Relaxed surfaces of Ta20S3AsW4 (P4mm)

Miller indices refer to the conventional cell with roughly a = 4.7 Å, c = 22.5 Å. A slab's termination, or an adsorbate's site, needn't be the most stable one. Unless it was free, the lattice is the bulk crystal's, which may come from another functional.

A (001) slab (1 As, 3 S, 20 Ta and 4 W atoms), relaxed in r2SCAN with the first 16 atoms held:
28
Lattice="4.6569 0 0 0 4.6569 0 0 0 35.082" pbc="T T F"
Ta 0 0 11.758
Ta 2.328 2.328 11.753
Ta 2.328 0 13.465
Ta 0 2.328 13.465
W 0 0 15.036
W 2.328 2.328 15.037
Ta 2.328 0 16.578
Ta 0 2.328 16.578
Ta 0 0 18.302
Ta 2.328 2.328 18.304
W 2.328 0 19.844
W 0 2.328 19.844
Ta 0 0 21.416
Ta 2.328 2.328 21.412
Ta 2.328 0 23.116
Ta 0 2.328 23.116
S 2.328 0 7.433
S 0 2.328 7.433
Ta 0 0 8.477
Ta 2.328 2.328 8.477
Ta 2.328 0 10.162
Ta 0 2.328 10.162
Ta 0 0 24.732
Ta 2.328 2.328 24.691
Ta 2.328 0 26.411
Ta 0 2.328 26.411
S 2.328 2.328 27.357
As 0 0 27.657
